Relaxed surfaces of PdAs2 (Pnnm)

Miller indices refer to the conventional cell with roughly a = 4.9 Å, b = 6.1 Å, c = 3.7 Å. A slab's termination, or an adsorbate's site, needn't be the most stable one. Unless it was free, the lattice is the bulk crystal's, which may come from another functional.

A (101) slab (20 As and 10 Pd atoms), relaxed in r2SCAN+rVV10:
30
Lattice="6.043 0 0 0 6.1693 0 0 0 27.4569" pbc="T T F"
As 5.286 0.607 7.277
As 3.779 3.692 7.277
Pd 5.995 2.843 7.956
Pd 3.07 5.927 7.956
As 2.291 2.091 8.253
As 0.731 5.176 8.253
As 5.279 2.465 10.216
As 3.786 5.55 10.216
Pd 3.005 1.68 10.722
Pd 0.017 4.764 10.722
As 0.743 0.903 11.319
As 2.278 3.988 11.319
As 3.756 1.654 13.135
As 5.309 4.739 13.135
Pd 0 0.896 13.728
Pd 3.021 3.98 13.728
As 2.287 0.137 14.322
As 0.734 3.222 14.322
As 5.299 0.888 16.138
As 3.765 3.973 16.138
Pd 3.038 0.111 16.735
Pd 6.026 3.196 16.735
As 2.257 2.411 17.241
As 0.764 5.495 17.241
As 5.312 2.785 19.204
As 3.752 5.87 19.204
Pd 2.973 2.033 19.501
Pd 0.048 5.118 19.501
As 0.757 1.184 20.18
As 2.264 4.269 20.18

A (010) slab (12 As and 6 Pd atoms), relaxed in r2SCAN+rVV10:
18
Lattice="3.8116 0 0 0 4.851 0 0 0 30.8586" pbc="T T F"
As 0 1.142 7.09
Pd 1.906 2.485 7.962
As 0 4.033 8.494
As 1.906 1.417 10.137
Pd 0 4.815 10.9
As 1.906 3.337 11.628
As 0 0.879 13.185
Pd 1.906 2.338 13.911
As 0 3.806 14.649
As 1.906 1.381 16.209
Pd 0 4.764 16.947
As 1.906 3.305 17.673
As 0 0.912 19.231
Pd 1.906 2.39 19.959
As 0 3.843 20.721
As 1.906 1.607 22.364
Pd 0 0.06 22.897
As 1.906 3.568 23.769

A (100) slab (24 As and 12 Pd atoms), relaxed in r2SCAN+rVV10:
36
Lattice="6.043 0 0 0 7.6233 0 0 0 28.3311" pbc="T T F"
As 0.783 1.232 7.172
As 0.785 6.36 7.186
Pd 2.971 1.724 8.255
Pd 2.966 5.887 8.283
As 5.336 1.811 9.022
As 5.333 5.807 9.042
As 2.291 3.797 9.371
As 2.268 0.007 9.701
Pd 0.035 3.801 10.445
Pd 6.026 0.007 10.645
As 3.74 3.799 11.385
As 3.79 0.012 11.587
As 0.708 1.964 12.001
As 0.706 5.654 11.974
Pd 3.001 1.936 12.95
Pd 2.998 5.685 12.905
As 5.282 1.936 13.934
As 5.277 5.689 13.902
As 2.255 3.84 14.39
As 2.26 7.592 14.359
Pd 6.023 7.592 15.343
Pd 6.02 3.843 15.388
As 3.728 3.874 16.318
As 3.73 7.564 16.291
As 0.769 1.893 16.705
As 0.719 5.729 16.908
Pd 3.005 1.898 17.648
Pd 3.057 5.727 17.848
As 5.289 1.897 18.591
As 5.313 5.731 18.921
As 2.315 0.094 19.271
As 2.312 3.721 19.251
Pd 5.992 0.181 20.038
Pd 5.988 3.641 20.01
As 3.805 0.673 21.12
As 3.806 3.168 21.107

A (001) slab (32 As and 16 Pd atoms), relaxed in r2SCAN+rVV10:
48
Lattice="6.043 0 0 0 9.702 0 0 0 29.5265" pbc="T T F"
As 2.309 3.921 7.309
As 3.734 5.781 7.309
Pd 0 4.851 7.51
As 0.843 1.317 8.98
As 5.2 8.385 8.98
Pd 3.021 2.449 9.143
As 5.385 3.199 9.142
As 0.658 6.503 9.142
Pd 3.022 7.253 9.143
Pd 0 0 10.982
As 3.759 0.951 10.967
As 2.272 3.886 10.968
Pd 0 4.851 10.963
As 3.771 5.816 10.968
As 2.284 8.751 10.967
As 0.749 1.461 12.863
Pd 3.03 2.434 12.868
As 5.32 3.377 12.863
As 0.723 6.325 12.863
Pd 3.013 7.268 12.868
As 5.294 8.241 12.863
Pd 0 0 14.769
As 3.763 0.959 14.759
As 2.28 3.892 14.767
Pd 0 4.851 14.757
As 3.763 5.81 14.767
As 2.28 8.743 14.759
As 0.723 1.474 16.664
Pd 3.013 2.417 16.658
As 5.294 3.39 16.663
As 0.749 6.312 16.663
Pd 3.03 7.285 16.658
As 5.32 8.228 16.664
Pd 0 4.851 18.545
Pd 0 0 18.564
As 3.771 0.965 18.559
As 2.284 3.9 18.559
As 3.759 5.802 18.559
As 2.272 8.737 18.559
As 0.658 1.652 20.384
Pd 3.022 2.402 20.384
Pd 3.021 7.3 20.384
As 5.385 8.05 20.384
As 5.2 3.534 20.546
As 0.843 6.168 20.546
Pd 0 0 22.017
As 3.734 0.93 22.217
As 2.309 8.772 22.217
